Relaxed crystal structures

La23PdO24(O2)12 (Pm), relaxed in r2SCAN:
{"group": "Pm", "cell": {"a": 8.86, "b": 12.343, "c": 10.222, "beta": 91.08}, "sites": [["Pd", "1a", 0.2277, 0, -0.0665], ["La", "1a", 0.7183, 0, 0.5102], ["La", "1a", 0.8123, 0, 0.99], ["La", "1a", 0.2845, 0, 0.4847], ["La", "2c", 0.2133, 0.3315, 0.019], ["La", "2c", 0.7162, 0.3337, 0.5145], ["La", "2c", 0.7813, 0.3321, 0.9848], ["La", "2c", 0.2846, 0.3341, 0.4863], ["La", "1b", 0.465, 0.5, 0.7678], ["La", "1b", 0.9634, 0.5, 0.2637], ["La", "1b", 0.034, 0.5, 0.738], ["La", "1b", 0.5321, 0.5, 0.2339], ["La", "2c", 0.4686, 0.1644, 0.7641], ["La", "2c", 0.9696, 0.1656, 0.265], ["La", "2c", 0.0338, 0.1703, 0.7297], ["La", "2c", 0.5294, 0.1686, 0.2357], ["O", "1a", 0.5081, 0, 0.3483], ["O", "1a", 0.0248, 0, 0.8448], ["O", "1a", 0.4948, 0, 0.6414], ["O", "1a", -0.021, 0, 0.1621], ["O", "2c", 0.5076, 0.3335, 0.3541], ["O", "2c", 0.0074, 0.3326, 0.8542], ["O", "2c", 0.4942, 0.3319, 0.6476], ["O", "2c", 0.9863, 0.3345, 0.1432], ["O", "1b", 0.7527, 0.5, 0.1028], ["O", "1b", 0.2585, 0.5, 0.6091], ["O", "1b", 0.7411, 0.5, 0.3949], ["O", "1b", 0.242, 0.5, 0.9008], ["O", "2c", 0.7513, 0.1642, 0.1027], ["O", "2c", 0.2597, 0.1674, 0.6089], ["O", "2c", 0.7414, 0.168, 0.3955], ["O", "2c", 0.237, 0.1619, 0.9006], ["O", "1a", 0.4181, 0, 0.0294], ["O", "1a", 0.0023, 0, 0.5753], ["O", "1a", 0.5331, 0, 0.9376], ["O", "1a", -0.0001, 0, 0.4302], ["O", "2c", 0.4976, 0.3334, 0.0703], ["O", "2c", 0.0007, 0.335, 0.5727], ["O", "2c", 0.497, 0.3302, 0.9254], ["O", "2c", 0.0001, 0.3349, 0.4278], ["O", "1b", 0.7492, 0.5, 0.8236], ["O", "1b", 0.2484, 0.5, 0.324], ["O", "1b", 0.7501, 0.5, 0.6785], ["O", "1b", 0.2477, 0.5, 0.1789], ["O", "2c", 0.7535, 0.1622, 0.8214], ["O", "2c", 0.2519, 0.1691, 0.3379], ["O", "2c", 0.7513, 0.1662, 0.6762], ["O", "2c", 0.2509, 0.19, 0.1965]]}

La23RuO26(O2)11 (Pm), relaxed in r2SCAN:
{"group": "Pm", "cell": {"a": 8.804, "b": 12.318, "c": 10.225, "beta": 90.8}, "sites": [["Ru", "1a", 0.225, 0, 0.9843], ["La", "1a", 0.7238, 0, 0.5085], ["La", "1a", 0.8164, 0, 0.9822], ["La", "1a", 0.2888, 0, 0.4913], ["La", "2c", 0.2118, 0.336, 0.0229], ["La", "2c", 0.7165, 0.3312, 0.513], ["La", "2c", 0.7774, 0.3321, 0.9846], ["La", "2c", 0.2841, 0.3308, 0.4818], ["La", "1b", 0.4644, 0.5, 0.7617], ["La", "1b", 0.9611, 0.5, 0.2654], ["La", "1b", 0.0341, 0.5, 0.7347], ["La", "1b", 0.5317, 0.5, 0.2372], ["La", "2c", 0.4679, 0.1617, 0.767], ["La", "2c", 0.9746, 0.1662, 0.261], ["La", "2c", 0.0341, 0.1692, 0.7367], ["La", "2c", 0.5216, 0.1623, 0.2349], ["O", "1a", 0.5166, 0, 0.3581], ["O", "1a", 0.0346, 0, 0.8469], ["O", "1a", 0.5049, 0, 0.6344], ["O", "1a", 0.036, 0, 0.118], ["O", "2c", 0.5136, 0.3318, 0.3547], ["O", "2c", 0.0074, 0.333, 0.8545], ["O", "2c", 0.4938, 0.3324, 0.6448], ["O", "2c", 0.9759, 0.3337, 0.1425], ["O", "1b", 0.7495, 0.5, 0.1023], ["O", "1b", 0.2565, 0.5, 0.604], ["O", "1b", 0.7425, 0.5, 0.3963], ["O", "1b", 0.2412, 0.5, 0.8982], ["O", "2c", 0.7529, 0.154, 0.1021], ["O", "2c", 0.2599, 0.1659, 0.6228], ["O", "2c", 0.7491, 0.1672, 0.3892], ["O", "2c", 0.2198, 0.1575, 0.9425], ["O", "1a", 0.3631, 0, 0.1207], ["O", "1a", 0.007, 0, 0.5667], ["O", "1a", 0.3958, 0, 0.8731], ["O", "1a", 0.0046, 0, 0.4213], ["O", "2c", 0.4971, 0.3302, 0.0704], ["O", "2c", 0.0015, 0.3306, 0.5703], ["O", "2c", 0.4929, 0.3281, 0.9253], ["O", "2c", 0.001, 0.3321, 0.4253], ["O", "1b", 0.7484, 0.5, 0.8243], ["O", "1b", 0.2482, 0.5, 0.3251], ["O", "1b", 0.7509, 0.5, 0.679], ["O", "1b", 0.2453, 0.5, 0.1806], ["O", "2c", 0.753, 0.1587, 0.8254], ["O", "2c", 0.2563, 0.1594, 0.3456], ["O", "2c", 0.7533, 0.1654, 0.6806], ["O", "2c", 0.2445, 0.2387, 0.241]]}

La23MoO26(O2)11 (Pm), relaxed in r2SCAN:
{"group": "Pm", "cell": {"a": 8.848, "b": 12.253, "c": 10.224, "beta": 90.92}, "sites": [["Mo", "1a", 0.207, 0, 0.0012], ["La", "1a", 0.7188, 0, 0.5078], ["La", "1a", 0.7796, 0, 0.9697], ["La", "1a", 0.2846, 0, 0.486], ["La", "2c", 0.2141, 0.3349, 0.0237], ["La", "2c", 0.7141, 0.3315, 0.5141], ["La", "2c", 0.7788, 0.3324, 0.9854], ["La", "2c", 0.2849, 0.3303, 0.4868], ["La", "1b", 0.4661, 0.5, 0.7646], ["La", "1b", 0.9609, 0.5, 0.2666], ["La", "1b", 0.036, 0.5, 0.7378], ["La", "1b", 0.5304, 0.5, 0.2377], ["La", "2c", 0.4734, 0.1547, 0.7701], ["La", "2c", 0.9674, 0.1683, 0.2622], ["La", "2c", 0.031, 0.1658, 0.7332], ["La", "2c", 0.5209, 0.1619, 0.2326], ["O", "1a", 0.5169, 0, 0.3567], ["O", "1a", 0.0081, 0, 0.8458], ["O", "1a", 0.4926, 0, 0.6288], ["O", "1a", 0.0375, 0, 0.1161], ["O", "2c", 0.5086, 0.331, 0.3552], ["O", "2c", 0.0165, 0.3303, 0.8571], ["O", "2c", 0.4949, 0.333, 0.6459], ["O", "2c", 0.979, 0.3348, 0.1419], ["O", "1b", 0.7494, 0.5, 0.1037], ["O", "1b", 0.2563, 0.5, 0.6089], ["O", "1b", 0.7405, 0.5, 0.3959], ["O", "1b", 0.2429, 0.5, 0.9039], ["O", "2c", 0.7548, 0.158, 0.1046], ["O", "2c", 0.2578, 0.1646, 0.622], ["O", "2c", 0.7461, 0.1679, 0.3898], ["O", "2c", 0.2359, 0.1397, 0.9287], ["O", "1a", 0.3573, 0, 0.1248], ["O", "1a", 0.0024, 0, 0.5619], ["O", "1a", 0.5311, 0, 0.8972], ["O", "1a", -0.0008, 0, 0.4167], ["O", "2c", 0.4972, 0.3314, 0.0711], ["O", "2c", 0.0001, 0.331, 0.5702], ["O", "2c", 0.4916, 0.3266, 0.9261], ["O", "2c", 0.0004, 0.3323, 0.4251], ["O", "1b", 0.7517, 0.5, 0.8258], ["O", "1b", 0.2469, 0.5, 0.3248], ["O", "1b", 0.7536, 0.5, 0.6806], ["O", "1b", 0.2449, 0.5, 0.18], ["O", "2c", 0.7558, 0.1751, 0.8197], ["O", "2c", 0.2523, 0.1625, 0.3436], ["O", "2c", 0.7515, 0.1629, 0.6759], ["O", "2c", 0.2439, 0.2266, 0.2247]]}

La23RuO26(O2)11 (Pm), relaxed in PBE0:
{"group": "Pm", "cell": {"a": 8.828, "b": 12.278, "c": 10.229, "beta": 91.34}, "sites": [["Ru", "1a", 0.2337, 0, 0.939], ["La", "1a", 0.718, 0, 0.5084], ["La", "1a", 0.7997, 0, 0.99], ["La", "1a", 0.2849, 0, 0.4867], ["La", "2c", 0.2138, 0.3321, 0.0207], ["La", "2c", 0.7159, 0.3334, 0.5128], ["La", "2c", 0.7814, 0.3325, 0.9854], ["La", "2c", 0.2846, 0.3337, 0.4869], ["La", "1b", 0.4653, 0.5, 0.767], ["La", "1b", 0.9626, 0.5, 0.264], ["La", "1b", 0.0352, 0.5, 0.7387], ["La", "1b", 0.5319, 0.5, 0.2346], ["La", "2c", 0.4726, 0.1647, 0.7631], ["La", "2c", 0.9671, 0.1654, 0.2643], ["La", "2c", 0.0353, 0.1692, 0.7319], ["La", "2c", 0.5256, 0.1669, 0.234], ["O", "1a", 0.5057, 0, 0.3509], ["O", "1a", 0.0291, 0, 0.858], ["O", "1a", 0.4979, 0, 0.6403], ["O", "1a", 0.9701, 0, 0.1621], ["O", "2c", 0.506, 0.3335, 0.354], ["O", "2c", 0.0109, 0.3306, 0.8557], ["O", "2c", 0.4955, 0.333, 0.6458], ["O", "2c", 0.9855, 0.3347, 0.1427], ["O", "1b", 0.7523, 0.5, 0.1034], ["O", "1b", 0.2574, 0.5, 0.6103], ["O", "1b", 0.741, 0.5, 0.394], ["O", "1b", 0.2423, 0.5, 0.9016], ["O", "2c", 0.7473, 0.1649, 0.1014], ["O", "2c", 0.2597, 0.1676, 0.6118], ["O", "2c", 0.7406, 0.1677, 0.3937], ["O", "2c", 0.2456, 0.1566, 0.9049], ["O", "1a", 0.4295, 0, 0.0467], ["O", "1a", 0.0022, 0, 0.5773], ["O", "1a", 0.5145, 0, 0.9263], ["O", "1a", 0.0002, 0, 0.4347], ["O", "2c", 0.4971, 0.3339, 0.0683], ["O", "2c", 0.0004, 0.3338, 0.5732], ["O", "2c", 0.4971, 0.3306, 0.9259], ["O", "2c", 0.9997, 0.3349, 0.4306], ["O", "1b", 0.7509, 0.5, 0.8225], ["O", "1b", 0.2469, 0.5, 0.3229], ["O", "1b", 0.752, 0.5, 0.6798], ["O", "1b", 0.2471, 0.5, 0.1804], ["O", "2c", 0.7565, 0.1624, 0.8197], ["O", "2c", 0.249, 0.169, 0.339], ["O", "2c", 0.754, 0.1662, 0.677], ["O", "2c", 0.2477, 0.1927, 0.2003]]}

La23TcO25(O2)11F (Pm), relaxed in r2SCAN:
{"group": "Pm", "cell": {"a": 8.832, "b": 12.297, "c": 10.216, "beta": 90.95}, "sites": [["Tc", "1a", 0.2236, 0, 1.036], ["La", "1a", 0.7274, 0, 0.5124], ["La", "1a", 0.7752, 0, 0.984], ["La", "1a", 0.2711, 0, 0.4825], ["La", "2c", 0.2147, 0.3283, 0.0152], ["La", "2c", 0.7156, 0.3331, 0.5146], ["La", "2c", 0.7821, 0.3319, 0.9846], ["La", "2c", 0.2837, 0.3342, 0.4857], ["La", "1b", 0.4653, 0.5, 0.7664], ["La", "1b", 0.9657, 0.5, 0.2635], ["La", "1b", 0.0342, 0.5, 0.737], ["La", "1b", 0.5323, 0.5, 0.234], ["La", "2c", 0.4621, 0.1621, 0.7645], ["La", "2c", 0.9691, 0.1629, 0.2615], ["La", "2c", 0.0332, 0.1677, 0.7309], ["La", "2c", 0.5299, 0.1661, 0.238], ["O", "1a", 0.5054, 0, 0.3503], ["F", "1a", 0.9826, 0, 0.8441], ["O", "1a", 0.4932, 0, 0.6404], ["O", "1a", 0.015, 0, 0.1047], ["O", "2c", 0.5066, 0.3339, 0.354], ["O", "2c", 0.0089, 0.3323, 0.8543], ["O", "2c", 0.4918, 0.3333, 0.6464], ["O", "2c", 0.9913, 0.3328, 0.143], ["O", "1b", 0.7556, 0.5, 0.102], ["O", "1b", 0.2564, 0.5, 0.6061], ["O", "1b", 0.7427, 0.5, 0.3944], ["O", "1b", 0.2425, 0.5, 0.8985], ["O", "2c", 0.7533, 0.161, 0.1052], ["O", "2c", 0.2558, 0.1681, 0.6075], ["O", "2c", 0.7429, 0.1677, 0.3946], ["O", "2c", 0.2319, 0.1482, 0.9089], ["O", "1a", 0.4602, 0, 0.0492], ["O", "1a", 0.0038, 0, 0.5974], ["O", "1a", 0.51, 0, 0.9122], ["O", "1a", -0.0012, 0, 0.3861], ["O", "2c", 0.4982, 0.3316, 0.0722], ["O", "2c", -0.0002, 0.3333, 0.5716], ["O", "2c", 0.4965, 0.3288, 0.927], ["O", "2c", 0.0002, 0.3321, 0.4263], ["O", "1b", 0.7497, 0.5, 0.8249], ["O", "1b", 0.2488, 0.5, 0.322], ["O", "1b", 0.7506, 0.5, 0.6797], ["O", "1b", 0.2488, 0.5, 0.1765], ["O", "2c", 0.7496, 0.1663, 0.8229], ["O", "2c", 0.2512, 0.1698, 0.3256], ["O", "2c", 0.7495, 0.1679, 0.678], ["O", "2c", 0.2487, 0.158, 0.1788]]}

La23TcO24(SO)(O2)11 (Pm), relaxed in r2SCAN:
{"group": "Pm", "cell": {"a": 8.865, "b": 12.345, "c": 10.242, "beta": 90.28}, "sites": [["Tc", "1a", 0.1867, 0, 0.9593], ["La", "1a", 0.7188, 0, 0.5112], ["La", "1a", 0.7939, 0, 0.9847], ["La", "1a", 0.2854, 0, 0.4875], ["La", "2c", 0.214, 0.3319, 0.019], ["La", "2c", 0.7176, 0.3346, 0.5158], ["La", "2c", 0.78, 0.3325, 0.9846], ["La", "2c", 0.2839, 0.3332, 0.4843], ["La", "1b", 0.4643, 0.5, 0.7656], ["La", "1b", 0.964, 0.5, 0.2624], ["La", "1b", 0.0348, 0.5, 0.7372], ["La", "1b", 0.532, 0.5, 0.2354], ["La", "2c", 0.4643, 0.1643, 0.7647], ["La", "2c", 0.9745, 0.1653, 0.2597], ["La", "2c", 0.0294, 0.1722, 0.7286], ["La", "2c", 0.5347, 0.1715, 0.2435], ["O", "1a", 0.5128, 0, 0.3541], ["O", "1a", 0.0054, 0, 0.8411], ["O", "1a", 0.4927, 0, 0.6388], ["O", "1a", 1.0131, 0, 0.1305], ["O", "2c", 0.5124, 0.3365, 0.3592], ["O", "2c", 0.0073, 0.3339, 0.8529], ["O", "2c", 0.4927, 0.3325, 0.6474], ["O", "2c", 0.9821, 0.3338, 0.1407], ["O", "1b", 0.7526, 0.5, 0.1027], ["O", "1b", 0.2582, 0.5, 0.6072], ["O", "1b", 0.7447, 0.5, 0.3952], ["O", "1b", 0.2413, 0.5, 0.9005], ["O", "2c", 0.7564, 0.1611, 0.1056], ["O", "2c", 0.2583, 0.1673, 0.613], ["O", "2c", 0.7483, 0.1685, 0.3953], ["O", "2c", 0.223, 0.1581, 0.9034], ["S", "1a", 0.4349, 0, 0.052], ["O", "1a", 0.0014, 0, 0.5663], ["O", "1a", 0.525, 0, 0.9092], ["O", "1a", 0.0016, 0, 0.4213], ["O", "2c", 0.4984, 0.333, 0.0711], ["O", "2c", 0.0014, 0.3344, 0.5691], ["O", "2c", 0.4952, 0.3293, 0.9263], ["O", "2c", 1.0024, 0.3332, 0.4243], ["O", "1b", 0.7477, 0.5, 0.8243], ["O", "1b", 0.2487, 0.5, 0.3227], ["O", "1b", 0.7512, 0.5, 0.6794], ["O", "1b", 0.2477, 0.5, 0.1778], ["O", "2c", 0.7507, 0.1672, 0.8217], ["O", "2c", 0.2558, 0.1638, 0.3417], ["O", "2c", 0.7483, 0.166, 0.6768], ["O", "2c", 0.2524, 0.2191, 0.216]]}

La23TcO24(O2)12 (Pm), relaxed in r2SCAN:
{"group": "Pm", "cell": {"a": 8.865, "b": 12.302, "c": 10.157, "beta": 91}, "sites": [["Tc", "1a", 0.2204, 0, 0.032], ["La", "1a", 0.7168, 0, 0.5139], ["La", "1a", 0.7915, 0, 0.973], ["La", "1a", 0.2837, 0, 0.4836], ["La", "2c", 0.2149, 0.3298, 0.0169], ["La", "2c", 0.715, 0.332, 0.5153], ["La", "2c", 0.7824, 0.3326, 0.9843], ["La", "2c", 0.2833, 0.3327, 0.4866], ["La", "1b", 0.465, 0.5, 0.7662], ["La", "1b", 0.965, 0.5, 0.2663], ["La", "1b", 0.0343, 0.5, 0.7365], ["La", "1b", 0.5324, 0.5, 0.2354], ["La", "2c", 0.4613, 0.163, 0.769], ["La", "2c", 0.968, 0.1653, 0.2606], ["La", "2c", 0.0322, 0.1653, 0.735], ["La", "2c", 0.5316, 0.166, 0.2334], ["O", "1a", 0.5072, 0, 0.3506], ["O", "1a", 0.9811, 0, 0.8258], ["O", "1a", 0.4934, 0, 0.6419], ["O", "1a", 0.0153, 0, 0.1185], ["O", "2c", 0.5064, 0.3321, 0.3536], ["O", "2c", 0.0094, 0.3324, 0.856], ["O", "2c", 0.4913, 0.3327, 0.647], ["O", "2c", 0.9909, 0.332, 0.1458], ["O", "1b", 0.7563, 0.5, 0.1039], ["O", "1b", 0.2564, 0.5, 0.6059], ["O", "1b", 0.7413, 0.5, 0.3959], ["O", "1b", 0.2425, 0.5, 0.8983], ["O", "2c", 0.756, 0.1618, 0.1029], ["O", "2c", 0.2569, 0.1658, 0.6096], ["O", "2c", 0.7438, 0.1663, 0.3926], ["O", "2c", 0.2363, 0.1509, 0.9134], ["O", "1a", 0.4511, 0, 0.0492], ["O", "1a", -0.0003, 0, 0.5595], ["O", "1a", 0.5156, 0, 0.9164], ["O", "1a", 0.0018, 0, 0.4137], ["O", "2c", 0.4987, 0.3326, 0.0734], ["O", "2c", 0.9993, 0.3331, 0.5712], ["O", "2c", 0.4967, 0.3307, 0.9276], ["O", "2c", -0.0006, 0.3325, 0.4251], ["O", "1b", 0.7498, 0.5, 0.8246], ["O", "1b", 0.249, 0.5, 0.3241], ["O", "1b", 0.7503, 0.5, 0.6786], ["O", "1b", 0.2483, 0.5, 0.1779], ["O", "2c", 0.7459, 0.1717, 0.8209], ["O", "2c", 0.2503, 0.1678, 0.3276], ["O", "2c", 0.7485, 0.1672, 0.6756], ["O", "2c", 0.2492, 0.161, 0.1804]]}
